Relaxed structures from a DFT study of Ir on Mo's site in free-standing monolayer 2H-MoTe2

They can include metastable forms and reference structures, such as a clean host or a free molecule. Learned potentials proposed many of the starting structures, and made any amorphous part.

A slab (IrMo35Te72, charge -2, net moment 1 μB), relaxed in HSE06:
108
Lattice="21.0747 0 0 -10.5374 18.2512 0 0 0 20" pbc="T T F"
Te -1.738 5.145 8.117
Te 1.736 5.161 8.115
Te -5.143 17.17 8.111
Te 5.159 17.183 8.12
Te 7.031 1.991 8.232
Te 10.54 2.024 8.206
Te 14.053 2.014 8.216
Te 5.223 5.086 8.244
Te 8.762 5.061 8.221
Te 12.297 5.064 8.228
Te 15.826 5.069 8.224
Te -3.518 8.123 8.221
Te 0.007 8.135 8.24
Te 7.023 8.117 8.212
Te 10.532 8.111 8.218
Te 14.045 8.113 8.208
Te 3.513 8.152 8.202
Te -5.263 11.15 8.209
Te -1.748 11.154 8.201
Te 1.753 11.167 8.201
Te 5.264 11.157 8.21
Te 8.779 11.168 8.22
Te 12.295 11.165 8.227
Te -6.996 14.195 8.209
Te -3.484 14.172 8.227
Te 0.009 14.179 8.2
Te 3.492 14.177 8.213
Te 6.995 14.196 8.218
Te 10.541 14.218 8.21
Te -1.715 17.212 8.204
Te 1.74 17.225 8.218
Te 3.499 2.008 8.278
Te 17.6 2.003 8.279
Te 8.68 17.248 8.26
Te -8.672 17.275 8.298
Te 0.035 1.91 8.452
Mo 10.541 0 10
Mo 5.295 3.04 10
Mo 8.8 3.026 10
Mo 12.294 3.02 10
Mo 15.781 3.046 10
Mo -1.775 3.287 10
Mo 1.816 3.312 10
Mo -3.468 6.092 10
Mo -0.003 6.077 10
Mo 7.016 6.105 10
Mo 10.527 6.081 10
Mo 14.064 6.098 10
Mo 3.417 6.159 10
Mo 5.272 9.14 10
Mo 8.778 9.137 10
Mo 12.294 9.123 10
Mo 15.79 9.131 10
Mo -1.766 9.154 10
Mo 1.779 9.172 10
Mo -3.497 12.139 10
Mo -7 12.172 10
Mo 0.001 12.167 10
Mo 3.502 12.159 10
Mo 7.006 12.169 10
Mo 10.534 12.191 10
Mo -8.743 15.172 10
Mo -5.23 15.216 10
Mo -1.713 15.192 10
Mo 1.742 15.188 10
Mo 5.218 15.221 10
Mo 8.752 15.184 10
Ir 10.511 17.929 10
Mo -6.718 18.148 10
Mo 6.772 18.127 10
Mo -3.473 18.155 10
Mo 3.504 18.219 10
Te 0.035 1.911 11.549
Te 3.499 2.009 11.722
Te 17.6 2.003 11.721
Te 8.68 17.247 11.741
Te -8.671 17.274 11.702
Te 7.031 1.991 11.768
Te 10.54 2.024 11.794
Te 14.053 2.014 11.785
Te 5.223 5.086 11.756
Te 8.762 5.061 11.779
Te 12.297 5.064 11.772
Te 15.826 5.069 11.776
Te -3.518 8.123 11.779
Te 0.007 8.135 11.76
Te 7.023 8.118 11.788
Te 10.532 8.111 11.782
Te 14.045 8.113 11.792
Te 3.513 8.152 11.797
Te -5.263 11.15 11.791
Te -1.748 11.154 11.799
Te 1.753 11.167 11.799
Te 5.264 11.157 11.79
Te 8.779 11.168 11.781
Te 12.295 11.165 11.774
Te -6.996 14.194 11.791
Te -3.484 14.172 11.772
Te 0.009 14.179 11.8
Te 3.492 14.177 11.787
Te 6.995 14.195 11.782
Te 10.541 14.218 11.79
Te -1.715 17.212 11.796
Te 1.74 17.225 11.782
Te -1.738 5.145 11.883
Te 1.736 5.161 11.885
Te -5.143 17.17 11.889
Te 5.159 17.183 11.88

A slab (IrMo35Te72, charge +1), relaxed in HSE06:
108
Lattice="21.0747 0 0 -10.5374 18.2512 0 0 0 20" pbc="T T F"
Te 0.003 2.176 8.147
Te 3.503 2.041 8.206
Te 7.012 2.027 8.226
Te 10.54 2.028 8.2
Te 14.068 2.027 8.225
Te 17.578 2.041 8.207
Te -1.764 5.124 8.216
Te 1.769 5.123 8.217
Te 5.272 5.077 8.196
Te 8.783 5.061 8.213
Te 12.298 5.061 8.214
Te 15.809 5.077 8.197
Te -3.511 8.131 8.213
Te 0.003 8.145 8.2
Te 3.517 8.131 8.212
Te 7.023 8.098 8.211
Te 10.541 8.093 8.202
Te 14.058 8.098 8.21
Te -5.261 11.148 8.198
Te 5.266 11.148 8.198
Te 8.766 11.119 8.225
Te 12.315 11.12 8.225
Te -1.753 11.172 8.211
Te 1.759 11.172 8.212
Te 10.54 14.089 8.164
Te -7.026 14.174 8.178
Te -3.532 14.211 8.235
Te 0.003 14.211 8.202
Te 3.538 14.21 8.235
Te 7.031 14.173 8.178
Te -5.304 17.239 8.186
Te -1.765 17.248 8.217
Te 1.771 17.248 8.217
Te 5.31 17.239 8.186
Te -8.906 17.219 8.367
Te 8.911 17.219 8.366
Mo 3.531 0.026 9.999
Mo 10.54 0.018 9.999
Mo 17.55 0.025 10
Ir 0.002 0.374 10
Mo 8.79 3.032 9.999
Mo 12.291 3.031 9.999
Mo -1.719 3.075 10
Mo 1.725 3.073 10
Mo 5.243 3.067 10
Mo 15.836 3.067 10
Mo 0.002 6.131 10
Mo 3.537 6.099 10
Mo 7.015 6.069 9.999
Mo 10.54 6.077 9.999
Mo 14.066 6.07 9.999
Mo 17.544 6.098 10
Mo -5.268 9.134 9.999
Mo -1.746 9.141 10
Mo 1.752 9.139 10
Mo 5.273 9.133 9.999
Mo 8.784 9.088 9.999
Mo 12.298 9.087 9.999
Mo 10.54 12.127 9.999
Mo -6.988 12.166 9.999
Mo -3.523 12.158 9.999
Mo 0.002 12.192 9.999
Mo 3.529 12.158 9.999
Mo 6.994 12.165 9.999
Mo 8.825 15.021 9.999
Mo 12.255 15.02 9.999
Mo -5.327 15.241 9.999
Mo -1.747 15.222 9.999
Mo 1.753 15.221 9.999
Mo 5.331 15.24 9.999
Mo -3.554 18.233 9.999
Mo 3.56 18.234 9.999
Te -8.906 17.219 11.632
Te 8.911 17.218 11.633
Te 3.503 2.041 11.793
Te 7.013 2.027 11.772
Te 10.54 2.028 11.798
Te 14.068 2.027 11.773
Te 17.577 2.041 11.793
Te -1.764 5.124 11.784
Te 1.77 5.123 11.783
Te 5.272 5.077 11.803
Te 8.783 5.061 11.785
Te 12.298 5.061 11.784
Te 15.808 5.077 11.803
Te -3.512 8.132 11.786
Te 0.003 8.146 11.8
Te 3.517 8.131 11.787
Te 7.023 8.098 11.788
Te 10.54 8.093 11.796
Te 14.058 8.098 11.788
Te -5.261 11.149 11.8
Te 5.266 11.148 11.8
Te 8.766 11.119 11.773
Te 12.315 11.12 11.773
Te -1.753 11.173 11.787
Te 1.759 11.172 11.786
Te 10.54 14.089 11.834
Te -7.026 14.174 11.821
Te -3.532 14.211 11.763
Te 0.003 14.211 11.796
Te 3.538 14.21 11.763
Te 7.031 14.173 11.82
Te -5.304 17.239 11.812
Te -1.765 17.248 11.781
Te 1.771 17.248 11.78
Te 5.309 17.239 11.812
Te 0.003 2.176 11.853

A slab (IrMo35Te72, net moment 1 μB), relaxed in HSE06:
108
Lattice="21.0747 0 0 -10.5374 18.2512 0 0 0 20" pbc="T T F"
Te -1.764 5.122 8.15
Te 6.97 14.178 8.139
Te -8.652 17.177 8.148
Te 3.524 2.036 8.201
Te 7.037 2.033 8.201
Te 10.534 2.032 8.214
Te 14.037 2.015 8.224
Te 17.527 2.042 8.212
Te 1.746 5.075 8.185
Te 5.265 5.071 8.231
Te 8.784 5.077 8.213
Te 12.295 5.073 8.212
Te 15.807 5.088 8.227
Te -3.52 8.127 8.204
Te -0.001 8.108 8.235
Te 3.51 8.109 8.21
Te 7.026 8.114 8.203
Te 10.534 8.123 8.222
Te 14.043 8.12 8.208
Te 1.75 11.149 8.2
Te 5.259 11.143 8.22
Te -5.262 11.151 8.221
Te -1.752 11.152 8.207
Te 8.771 11.173 8.225
Te 12.291 11.16 8.203
Te -6.973 14.165 8.195
Te -3.488 14.185 8.201
Te -0.001 14.188 8.212
Te 3.502 14.192 8.233
Te -5.228 17.23 8.231
Te -1.742 17.235 8.21
Te 1.744 17.233 8.204
Te 5.231 17.209 8.159
Te 10.551 14.227 8.254
Te -0.04 1.976 8.355
Te 8.866 17.3 8.399
Mo 3.523 0.002 9.999
Mo 7.057 0.017 10
Mo 10.539 -0.001 10
Mo 17.394 0.003 9.999
Mo 5.281 3.019 9.999
Mo 8.774 3.046 10
Mo 12.282 3.045 10
Mo 1.809 3.093 9.999
Mo 15.781 3.053 10
Mo 19.217 3.197 9.999
Mo -0.006 6.048 9.999
Mo -3.483 6.116 10
Mo 3.479 6.085 9.999
Mo 7.032 6.098 10
Mo 10.54 6.085 10
Mo 14.04 6.104 10.001
Mo -1.775 9.136 10
Mo 1.767 9.137 10
Mo 5.272 9.106 10
Mo 8.763 9.134 10.001
Mo 12.3 9.144 10.001
Mo 15.801 9.122 10.001
Mo 3.493 12.147 10
Mo -3.496 12.173 10.001
Mo 0.003 12.157 10
Mo 6.998 12.199 10
Mo 10.553 12.161 10.001
Mo 14.045 12.168 10.001
Mo 8.641 15.094 10
Mo -8.665 15.235 10
Mo -5.237 15.175 10
Mo -1.756 15.204 10
Mo 1.734 15.218 10
Mo 5.287 15.211 10
Ir -10.19 18.15 9.998
Mo 3.503 18.209 10
Te -0.039 1.975 11.643
Te 8.867 17.3 11.599
Te 10.551 14.228 11.746
Te 3.524 2.036 11.797
Te 7.036 2.033 11.798
Te 10.534 2.032 11.786
Te 14.037 2.015 11.776
Te 17.527 2.042 11.787
Te -1.763 5.121 11.849
Te 1.746 5.074 11.813
Te 5.265 5.071 11.768
Te 8.783 5.076 11.787
Te 12.295 5.073 11.789
Te 15.807 5.088 11.773
Te -3.519 8.127 11.796
Te -0.001 8.107 11.765
Te 3.51 8.109 11.79
Te 7.025 8.114 11.798
Te 10.534 8.122 11.779
Te 14.044 8.12 11.794
Te 1.75 11.149 11.8
Te 5.259 11.142 11.781
Te -5.262 11.151 11.78
Te -1.752 11.152 11.793
Te 8.771 11.173 11.776
Te 12.291 11.16 11.799
Te -6.973 14.166 11.806
Te -3.488 14.185 11.8
Te -0.001 14.188 11.788
Te 3.502 14.192 11.768
Te -8.653 17.178 11.85
Te -5.229 17.23 11.768
Te -1.743 17.235 11.79
Te 1.744 17.234 11.796
Te 5.232 17.209 11.841
Te 6.97 14.179 11.861

A slab (IrMo35Te72, net moment 1 μB), relaxed in HSE06:
108
Lattice="21.0747 0 0 -10.5374 18.2512 0 0 0 20" pbc="T T F"
Te -6.969 14.177 8.139
Te 3.549 2.041 8.212
Te 7.039 2.013 8.224
Te 10.541 2.03 8.214
Te 14.039 2.031 8.202
Te 17.552 2.035 8.203
Te -1.745 5.072 8.187
Te 1.766 5.12 8.151
Te 5.269 5.086 8.227
Te 8.781 5.072 8.212
Te 12.292 5.075 8.212
Te 15.81 5.069 8.232
Te -3.508 8.107 8.209
Te 0.003 8.106 8.235
Te 3.521 8.126 8.204
Te 7.032 8.118 8.207
Te 10.541 8.121 8.222
Te 14.05 8.112 8.203
Te -5.258 11.14 8.22
Te -1.749 11.147 8.2
Te 1.753 11.15 8.207
Te 5.264 11.149 8.221
Te 8.785 11.159 8.203
Te 12.304 11.171 8.224
Te -3.501 14.19 8.232
Te 0.002 14.185 8.212
Te 3.488 14.183 8.201
Te 6.972 14.164 8.193
Te -5.231 17.207 8.16
Te -1.743 17.231 8.204
Te 1.743 17.233 8.21
Te 5.228 17.228 8.232
Te 8.653 17.176 8.152
Te 10.524 14.226 8.254
Te 0.043 1.977 8.355
Te -8.869 17.299 8.401
Mo 3.68 0.004 10
Mo 14.018 0.014 10
Mo 17.551 0.001 10
Mo 8.794 3.043 10
Mo 12.301 3.045 10
Mo 15.795 3.018 10
Mo 5.294 3.051 10
Mo 19.268 3.09 10
Mo 1.861 3.195 10
Mo 0.008 6.046 10
Mo -3.478 6.084 10
Mo 3.485 6.115 10
Mo 7.037 6.102 10
Mo 10.536 6.084 10
Mo 14.043 6.096 10
Mo -1.766 9.134 10
Mo 1.776 9.134 10
Mo 5.275 9.12 10
Mo 8.775 9.143 10
Mo 12.312 9.133 10
Mo 15.805 9.104 10
Mo -3.492 12.145 10
Mo -6.998 12.197 10
Mo -0.002 12.154 10
Mo 3.496 12.17 10
Mo 7.03 12.168 10
Mo 10.524 12.159 10
Mo -8.639 15.092 10
Mo -5.285 15.209 10
Mo -1.733 15.216 10
Mo 1.756 15.203 10
Mo 5.237 15.172 10
Mo 8.662 15.229 10
Mo -3.501 18.207 10
Mo -0.001 18.248 10
Ir 10.189 18.155 10
Te 0.043 1.977 11.645
Te -8.869 17.299 11.599
Te 10.524 14.226 11.746
Te 3.549 2.041 11.788
Te 7.039 2.013 11.776
Te 10.542 2.03 11.786
Te 14.039 2.031 11.798
Te 17.552 2.035 11.797
Te -1.745 5.073 11.813
Te 1.765 5.121 11.849
Te 5.269 5.086 11.773
Te 8.781 5.072 11.789
Te 12.292 5.075 11.788
Te 15.81 5.07 11.768
Te -3.508 8.107 11.79
Te 0.002 8.106 11.765
Te 3.521 8.126 11.796
Te 7.032 8.118 11.793
Te 10.541 8.121 11.778
Te 14.05 8.113 11.797
Te -5.258 11.14 11.78
Te -1.749 11.147 11.799
Te 1.752 11.15 11.793
Te 5.263 11.149 11.779
Te 8.785 11.159 11.797
Te 12.305 11.171 11.777
Te -3.501 14.189 11.768
Te 0.002 14.185 11.788
Te 3.488 14.183 11.799
Te 6.972 14.164 11.807
Te -5.231 17.207 11.84
Te -1.743 17.231 11.796
Te 1.743 17.233 11.79
Te 5.228 17.228 11.768
Te 8.653 17.176 11.849
Te -6.969 14.177 11.861

A slab (IrMo35Te72, charge -1), relaxed in HSE06:
108
Lattice="21.0747 0 0 -10.5374 18.2512 0 0 0 20" pbc="T T F"
Te 5.232 17.203 8.129
Te 3.518 2.022 8.207
Te 7.021 2.015 8.237
Te 10.542 2.02 8.205
Te 14.067 1.997 8.24
Te -0.006 2.191 8.151
Te -1.757 5.146 8.19
Te 1.764 5.107 8.234
Te 5.273 5.072 8.204
Te 8.786 5.062 8.218
Te 12.304 5.056 8.223
Te 15.813 5.068 8.205
Te -3.514 8.13 8.221
Te 0.003 8.147 8.203
Te 3.518 8.128 8.215
Te 7.025 8.105 8.219
Te 10.54 8.104 8.209
Te 14.053 8.103 8.213
Te -5.26 11.146 8.2
Te 8.763 11.146 8.231
Te 12.308 11.143 8.235
Te -1.755 11.164 8.209
Te 1.753 11.163 8.213
Te 5.264 11.154 8.201
Te 10.533 14.143 8.173
Te -7.011 14.173 8.176
Te -3.525 14.197 8.239
Te -0.006 14.191 8.2
Te 3.52 14.197 8.243
Te 7.022 14.2 8.188
Te -5.258 17.221 8.173
Te -1.755 17.229 8.211
Te 1.741 17.224 8.213
Te 17.597 2.032 8.25
Te -8.84 17.224 8.366
Te 8.887 17.326 8.434
Mo 3.616 0.002 9.999
Mo 10.528 0.002 10.001
Ir 0.134 0.353 9.999
Mo 8.797 3.032 10.001
Mo 12.288 3.021 10.001
Mo 1.776 3.058 9.999
Mo 5.25 3.058 10
Mo 15.825 3.062 10
Mo -1.727 3.165 9.999
Mo -3.513 6.099 10
Mo -0.017 6.139 10
Mo 3.541 6.105 10
Mo 7.021 6.071 10.001
Mo 10.542 6.082 10.001
Mo 14.066 6.078 10.001
Mo -5.274 9.137 10.001
Mo -1.746 9.147 10.001
Mo 1.753 9.138 10.001
Mo 5.271 9.139 10.001
Mo 8.784 9.105 10.001
Mo 12.296 9.101 10.001
Mo -3.518 12.146 10.001
Mo 3.516 12.145 10.001
Mo -6.977 12.173 10.001
Mo -0.006 12.179 10.001
Mo 6.983 12.181 10.001
Mo 10.533 12.162 10
Mo 12.288 15.021 10
Mo 8.807 15.06 10
Mo -5.308 15.231 10
Mo -1.741 15.208 10.001
Mo 1.726 15.203 10.001
Mo 5.3 15.245 10
Mo -3.523 18.205 10
Mo 3.52 18.174 10
Mo 6.82 18.219 10
Te -8.841 17.225 11.633
Te 8.887 17.326 11.564
Te 17.598 2.032 11.749
Te 3.517 2.022 11.792
Te 7.021 2.015 11.763
Te 10.542 2.02 11.796
Te 14.068 1.997 11.761
Te -0.005 2.19 11.847
Te -1.757 5.146 11.81
Te 1.764 5.106 11.766
Te 5.273 5.071 11.797
Te 8.786 5.062 11.784
Te 12.304 5.056 11.779
Te 15.813 5.068 11.796
Te -3.514 8.129 11.78
Te 0.003 8.146 11.798
Te 3.518 8.128 11.787
Te 7.025 8.105 11.783
Te 10.54 8.104 11.793
Te 14.054 8.103 11.788
Te -5.26 11.146 11.802
Te 8.763 11.146 11.77
Te 12.308 11.143 11.766
Te -1.755 11.164 11.793
Te 1.753 11.163 11.788
Te 5.264 11.154 11.8
Te 10.533 14.143 11.826
Te -7.011 14.173 11.824
Te -3.525 14.197 11.762
Te -0.006 14.191 11.801
Te 3.52 14.197 11.758
Te 7.023 14.201 11.813
Te -5.259 17.221 11.826
Te -1.755 17.229 11.79
Te 1.741 17.224 11.788
Te 5.232 17.203 11.871

A slab (IrMo35Te72, charge +2, net moment 1 μB), relaxed in rev-vdW-DF2:
108
Lattice="21.2289 0 0 -10.6145 18.3848 0 0 0 20" pbc="T T F"
Te 3.594 2.075 8.144
Te 1.781 5.126 8.14
Te 8.766 17.318 8.15
Te -5.284 17.364 8.141
Te 7.098 2.047 8.195
Te 10.622 2.049 8.182
Te 14.143 2.046 8.178
Te 17.677 2.037 8.175
Te -1.759 5.089 8.167
Te 5.322 5.124 8.195
Te 8.855 5.113 8.184
Te 12.386 5.11 8.188
Te 15.923 5.101 8.198
Te -3.545 8.159 8.191
Te -0.003 8.153 8.207
Te 3.545 8.169 8.188
Te 7.086 8.175 8.182
Te 10.619 8.172 8.188
Te 14.149 8.169 8.179
Te -5.32 11.235 8.191
Te -1.779 11.229 8.184
Te 1.761 11.229 8.188
Te 5.301 11.226 8.19
Te 8.843 11.226 8.178
Te 12.379 11.24 8.199
Te -7.085 14.317 8.168
Te -3.554 14.305 8.208
Te -0.01 14.295 8.188
Te 3.522 14.29 8.185
Te 7.053 14.276 8.19
Te 10.604 14.292 8.174
Te -1.767 17.37 8.188
Te 1.759 17.363 8.19
Te 5.276 17.356 8.189
Te 0.057 1.993 8.314
Te -8.86 17.437 8.315
Mo 10.612 0.013 10.001
Mo 14.143 0.014 10
Mo 3.686 0.087 10
Mo 15.915 3.04 10
Mo 1.918 3.148 9.999
Mo 5.321 3.073 10
Mo 8.864 3.071 10.001
Mo 12.389 3.065 10.001
Mo 19.415 3.071 9.999
Mo -3.513 6.107 10
Mo 0.014 6.07 9.999
Mo 3.521 6.121 10
Mo 7.092 6.141 10.001
Mo 10.618 6.131 10.001
Mo 14.152 6.135 10.001
Mo -1.784 9.188 10
Mo 1.779 9.187 10
Mo 5.317 9.184 10.001
Mo 8.849 9.197 10.001
Mo 12.389 9.19 10.001
Mo 15.907 9.184 10.001
Mo -3.549 12.245 10
Mo -0.011 12.25 10
Mo 7.083 12.241 10
Mo -7.082 12.289 10.001
Mo 3.531 12.253 10.001
Mo 10.59 12.264 10
Mo -1.769 15.332 10.001
Mo 1.763 15.316 10.001
Mo 5.291 15.312 10
Mo 8.831 15.33 9.999
Mo 12.368 15.278 9.999
Mo -5.35 15.361 10
Ir 10.388 18.254 9.997
Mo -3.553 18.372 10.001
Mo 7.076 18.368 10
Te 0.056 1.991 11.683
Te -8.862 17.437 11.682
Te 7.098 2.047 11.806
Te 10.622 2.049 11.819
Te 14.143 2.045 11.823
Te 17.678 2.036 11.825
Te -1.758 5.089 11.832
Te 5.322 5.124 11.806
Te 8.855 5.113 11.817
Te 12.386 5.11 11.814
Te 15.923 5.101 11.803
Te -3.545 8.159 11.81
Te -0.003 8.153 11.793
Te 3.545 8.169 11.813
Te 7.086 8.175 11.819
Te 10.619 8.172 11.814
Te 14.149 8.17 11.822
Te -5.32 11.235 11.81
Te -1.779 11.229 11.817
Te 1.76 11.228 11.813
Te 5.302 11.227 11.811
Te 8.843 11.226 11.823
Te 12.378 11.24 11.802
Te -7.086 14.317 11.833
Te -3.555 14.305 11.793
Te -0.01 14.295 11.813
Te 3.523 14.29 11.816
Te 7.055 14.277 11.809
Te 10.603 14.293 11.824
Te 8.767 17.319 11.848
Te -1.767 17.37 11.814
Te 1.759 17.363 11.811
Te 5.277 17.356 11.81
Te 3.594 2.075 11.855
Te 1.781 5.126 11.859
Te -5.285 17.364 11.86

A slab (IrMo35Te72, charge +1), relaxed in rev-vdW-DF2:
108
Lattice="21.2289 0 0 -10.6145 18.3848 0 0 0 20" pbc="T T F"
Te 3.626 2.093 8.138
Te 8.73 17.296 8.125
Te 7.11 2.043 8.204
Te 10.627 2.045 8.188
Te 14.146 2.041 8.176
Te 17.685 2.026 8.182
Te -1.749 5.073 8.166
Te 1.789 5.116 8.151
Te 5.325 5.136 8.204
Te 8.859 5.114 8.181
Te 12.39 5.109 8.191
Te 15.929 5.094 8.202
Te 0 8.147 8.213
Te -3.541 8.154 8.195
Te 3.542 8.178 8.179
Te 7.085 8.18 8.188
Te 10.62 8.174 8.191
Te 14.153 8.17 8.18
Te -5.323 11.241 8.195
Te -1.781 11.228 8.183
Te 1.757 11.228 8.19
Te 5.295 11.226 8.19
Te 8.841 11.229 8.176
Te 12.377 11.246 8.202
Te -7.096 14.332 8.166
Te -3.56 14.312 8.213
Te -0.012 14.292 8.189
Te 3.516 14.286 8.181
Te 7.042 14.267 8.193
Te 10.597 14.301 8.181
Te 5.263 17.349 8.193
Te -5.29 17.376 8.151
Te -1.761 17.363 8.178
Te 1.756 17.357 8.19
Te 0.08 1.955 8.34
Te -8.881 17.475 8.34
Mo 10.611 -0.001 10
Mo 14.133 0.011 10
Mo 3.689 0.126 10
Mo 15.916 3.03 10
Mo 1.954 3.132 10
Mo 5.336 3.081 10
Mo 8.876 3.08 10
Mo 12.399 3.061 10
Mo 19.424 3.061 10
Mo -3.503 6.097 10
Mo 0.01 6.063 10
Mo 7.106 6.146 10
Mo 10.62 6.131 10
Mo 14.157 6.136 10
Mo 3.52 6.154 10
Mo -1.781 9.19 10
Mo 1.785 9.189 10
Mo 5.306 9.19 10
Mo 8.851 9.206 10
Mo 12.393 9.191 10
Mo 15.908 9.184 10
Mo -3.546 12.247 10
Mo -0.016 12.247 10
Mo 7.077 12.233 10
Mo -7.086 12.301 10
Mo 3.527 12.255 10
Mo 10.582 12.267 10
Mo -1.764 15.336 10
Mo 1.763 15.311 10
Mo 5.278 15.304 10
Mo 8.811 15.334 10
Mo 12.362 15.289 10
Mo -5.36 15.361 10
Ir 10.302 18.204 10
Mo 7.071 18.347 10
Mo -3.525 18.355 10
Te 0.08 1.955 11.659
Te -8.881 17.475 11.659
Te 7.11 2.043 11.796
Te 10.627 2.045 11.812
Te 14.146 2.041 11.824
Te 17.685 2.026 11.819
Te -1.749 5.073 11.833
Te 1.789 5.116 11.849
Te 5.325 5.136 11.796
Te 8.859 5.114 11.819
Te 12.39 5.109 11.809
Te 15.929 5.095 11.798
Te 0 8.146 11.787
Te -3.541 8.154 11.805
Te 3.542 8.178 11.822
Te 7.085 8.18 11.812
Te 10.62 8.174 11.809
Te 14.153 8.17 11.82
Te -5.323 11.241 11.805
Te -1.781 11.228 11.817
Te 1.756 11.228 11.811
Te 5.295 11.226 11.811
Te 8.841 11.229 11.824
Te 12.377 11.246 11.798
Te -7.096 14.332 11.833
Te -3.56 14.312 11.787
Te -0.012 14.292 11.811
Te 3.516 14.286 11.82
Te 7.043 14.268 11.807
Te 10.597 14.301 11.819
Te 5.263 17.35 11.808
Te -5.29 17.376 11.848
Te -1.761 17.363 11.822
Te 1.756 17.357 11.811
Te 3.626 2.093 11.862
Te 8.73 17.296 11.875

A slab (IrMo35Te72, net moment 1 μB), relaxed in rev-vdW-DF2:
108
Lattice="21.2289 0 0 -10.6145 18.3848 0 0 0 20" pbc="T T F"
Te 0.003 2.191 8.115
Te 10.616 14.23 8.143
Te -5.306 17.349 8.144
Te 5.309 17.349 8.144
Te 3.531 2.046 8.192
Te 7.068 2.034 8.209
Te 10.617 2.041 8.181
Te 14.166 2.034 8.209
Te 17.704 2.045 8.193
Te 5.311 5.11 8.178
Te 8.846 5.101 8.194
Te 12.387 5.101 8.194
Te 15.923 5.109 8.178
Te -1.774 5.151 8.196
Te 1.778 5.151 8.196
Te -3.538 8.185 8.193
Te 0.002 8.2 8.178
Te 3.542 8.185 8.192
Te 7.075 8.164 8.191
Te 10.617 8.163 8.184
Te 14.158 8.163 8.191
Te -5.301 11.231 8.178
Te -1.766 11.246 8.188
Te 1.769 11.246 8.189
Te 5.305 11.231 8.178
Te 8.832 11.221 8.207
Te 12.401 11.22 8.207
Te -7.071 14.288 8.155
Te -3.55 14.304 8.216
Te 0.002 14.303 8.18
Te 3.554 14.304 8.215
Te 7.074 14.288 8.155
Te -1.768 17.364 8.192
Te 1.772 17.364 8.193
Te -8.938 17.375 8.362
Te 8.942 17.374 8.361
Mo 3.64 0.007 10
Mo 10.616 0.011 10
Mo 17.593 0.004 10
Ir 0.001 0.37 10
Mo -1.746 3.098 10
Mo 1.752 3.098 10
Mo 5.289 3.085 10
Mo 8.856 3.056 10
Mo 12.377 3.055 10
Mo 15.944 3.084 10
Mo 3.56 6.141 10
Mo 7.069 6.119 10
Mo 10.616 6.127 10
Mo 14.165 6.119 10
Mo 17.674 6.14 10
Mo 0.002 6.174 10
Mo -5.307 9.2 10
Mo -1.76 9.204 10
Mo 1.764 9.203 10
Mo 5.31 9.201 10
Mo 8.847 9.168 10
Mo 12.387 9.167 10
Mo -3.543 12.238 10
Mo 3.547 12.238 10
Mo 10.616 12.244 10
Mo -7.036 12.268 10
Mo 0.002 12.27 10
Mo 7.04 12.268 10
Mo 8.869 15.142 10
Mo 12.364 15.142 10
Mo -5.351 15.349 10
Mo -1.753 15.325 10
Mo 1.757 15.325 10
Mo 5.354 15.349 10
Mo -3.561 18.349 10
Mo 3.566 18.349 10
Te -8.938 17.375 11.638
Te 8.942 17.374 11.639
Te 3.531 2.046 11.808
Te 7.068 2.034 11.791
Te 10.617 2.041 11.819
Te 14.166 2.034 11.791
Te 17.704 2.045 11.807
Te 5.311 5.11 11.822
Te 8.846 5.101 11.806
Te 12.387 5.101 11.806
Te 15.923 5.109 11.822
Te -1.774 5.151 11.804
Te 1.779 5.151 11.804
Te -3.538 8.185 11.807
Te 0.002 8.2 11.822
Te 3.542 8.185 11.808
Te 7.075 8.164 11.809
Te 10.617 8.163 11.816
Te 14.158 8.163 11.81
Te -5.301 11.231 11.822
Te -1.766 11.246 11.812
Te 1.769 11.246 11.811
Te 5.305 11.231 11.822
Te 8.832 11.221 11.793
Te 12.401 11.22 11.793
Te -7.071 14.288 11.845
Te -3.55 14.304 11.784
Te 0.002 14.303 11.82
Te 3.554 14.304 11.785
Te 7.074 14.288 11.845
Te -1.768 17.364 11.808
Te 1.772 17.364 11.808
Te 0.003 2.191 11.885
Te 10.616 14.23 11.857
Te -5.306 17.349 11.856
Te 5.309 17.349 11.856
